Relaxed surfaces of BOGa15V48C15 (P1)

Miller indices refer to the conventional cell with roughly a = 11.9 Å, b = 7.9 Å, c = 10.1 Å, alpha = 90.0°, beta = 90.0°, gamma = 90.0°. A slab's termination, or an adsorbate's site, needn't be the most stable one. Unless it was free, the lattice is the bulk crystal's, which may come from another functional.

A (100) slab (1 B, 15 C, 15 Ga, 1 O and 48 V atoms, net moment 10.7 μB), relaxed in r2SCAN with the first 40 atoms held:
80
Lattice="7.8809 0 0 0.0167 10.0844 0 0 0 25.0689" pbc="T T F"
C 5.916 0.052 10.342
V 0.001 0.466 10.339
Ga 3.95 2.556 10.348
V 1.623 3.712 10.342
V 6.276 3.714 10.341
V 2.316 6.308 10.341
V 5.586 6.308 10.341
Ga 0.018 7.514 10.339
V 3.964 9.742 10.342
C 1.973 0.054 10.354
C 1.987 5.029 11.841
C 5.914 5.029 11.84
V 0.01 5.395 11.824
Ga 3.954 7.618 11.794
V 1.684 8.819 11.814
V 6.232 8.819 11.814
V 2.327 1.316 11.866
V 5.565 1.314 11.868
Ga 0.007 2.479 11.884
V 3.95 4.596 11.853
Ga 0.016 7.532 13.173
V 0.005 0.367 13.344
V 2.336 6.361 13.311
V 5.571 6.363 13.31
V 3.96 9.631 13.342
C 1.994 10.052 13.348
C 5.929 10.051 13.348
Ga 3.946 2.589 13.407
V 1.635 3.773 13.362
V 6.263 3.771 13.364
V 2.306 1.243 14.837
V 5.585 1.246 14.832
Ga 0.008 2.453 14.832
V 3.952 4.74 14.848
C 1.95 5.097 14.826
C 5.955 5.096 14.826
V 0.013 5.742 14.874
Ga 3.954 7.58 14.855
V 1.498 8.693 14.862
V 6.415 8.692 14.863
Ga 3.938 2.638 7.217
Ga 0.014 7.511 7.23
O 1.975 0.024 7.413
C 5.914 0.009 7.397
V 0.026 0.287 7.428
V 1.555 3.818 7.355
V 6.324 3.791 7.363
V 2.363 6.331 7.43
V 3.937 9.818 7.442
V 5.572 6.317 7.469
V 5.557 1.33 8.791
V 2.367 1.354 8.807
Ga 0.013 2.447 8.759
V 3.95 4.583 8.846
V 0.013 5.458 8.794
Ga 3.947 7.675 8.825
V 1.604 8.789 8.822
V 6.267 8.812 8.825
C 1.991 5.014 8.867
C 5.921 5 8.886
B 0.018 7.428 16.232
V 2.168 6.473 16.338
V 5.739 6.477 16.342
V 3.968 9.635 16.33
C 1.974 10.014 16.313
C 5.955 10.028 16.33
V 0.005 0.515 16.362
Ga 3.947 2.667 16.367
V 1.58 3.802 16.357
V 6.31 3.797 16.358
V 1.375 8.592 17.509
V 6.588 8.613 17.539
V 0.014 5.736 17.647
V 2.305 1.289 17.721
V 5.575 1.321 17.73
V 3.949 4.852 17.741
C 1.897 5.112 17.743
C 6.015 5.117 17.736
Ga 3.949 7.666 17.865
Ga 0.014 2.519 18.015

A (100) slab (1 B, 15 C, 15 Ga, 1 O and 48 V atoms, net moment 3.4 μB), relaxed in r2SCAN with the first 30 atoms held:
80
Lattice="7.8809 0 0 0.0167 10.0844 0 0 0 26.6767" pbc="T T F"
Ga 3.954 7.618 11.735
V 2.327 1.316 11.807
V 5.565 1.314 11.809
Ga 0.007 2.479 11.825
V 3.95 4.596 11.793
C 1.987 5.029 11.782
C 5.914 5.029 11.781
V 0.01 5.395 11.764
V 1.684 8.819 11.754
V 6.232 8.819 11.755
Ga 0.016 7.532 13.114
V 0.005 0.367 13.284
Ga 3.946 2.589 13.348
V 1.635 3.773 13.303
V 6.263 3.771 13.305
V 2.336 6.361 13.252
V 5.571 6.363 13.251
V 3.96 9.631 13.282
C 1.994 10.052 13.288
C 5.929 10.051 13.289
V 2.306 1.243 14.778
V 5.585 1.246 14.772
Ga 0.008 2.453 14.772
V 3.952 4.74 14.789
C 1.95 5.097 14.767
C 5.955 5.096 14.767
V 0.013 5.742 14.814
Ga 3.954 7.58 14.796
V 1.498 8.693 14.803
V 6.415 8.692 14.804
O 2.002 0.01 7.31
C 5.893 10.059 7.363
V 0.029 0.334 7.525
V 3.946 9.724 7.591
Ga 7.878 2.579 8.595
Ga 3.959 7.499 8.646
V 2.335 1.32 8.834
V 5.568 1.3 8.809
V 3.953 4.603 8.838
C 5.924 5.011 8.846
V 0.009 5.443 8.842
V 1.633 8.822 8.845
C 1.977 5.017 8.852
V 6.25 8.814 8.857
V 2.311 6.324 10.25
V 5.59 6.323 10.243
Ga 0.02 7.497 10.246
V 3.97 9.687 10.23
C 1.975 0.045 10.304
C 5.919 0.051 10.301
V 0.001 0.501 10.264
Ga 3.953 2.571 10.261
V 1.628 3.688 10.254
V 6.281 3.707 10.262
Ga 3.948 2.633 16.186
B 0.014 7.479 16.212
C 1.972 10.033 16.235
C 5.931 10.031 16.241
V 7.876 0.471 16.293
V 1.557 3.807 16.271
V 6.355 3.806 16.279
V 2.182 6.46 16.262
V 5.721 6.452 16.27
V 3.953 9.546 16.289
V 1.361 8.721 17.627
V 6.542 8.716 17.629
V 2.486 1.233 17.718
V 5.406 1.246 17.723
V 3.956 4.626 17.734
V 0.014 5.775 17.67
C 1.957 5.121 17.806
C 5.957 5.119 17.839
V 1.394 3.383 18.73
Ga 7.868 1.08 18.787
V 6.456 3.378 18.754
V 2.592 6.791 18.781
V 5.32 6.789 18.788
Ga 3.955 9.115 18.808
Ga 3.939 2.592 19.368
Ga 0.023 7.533 19.454
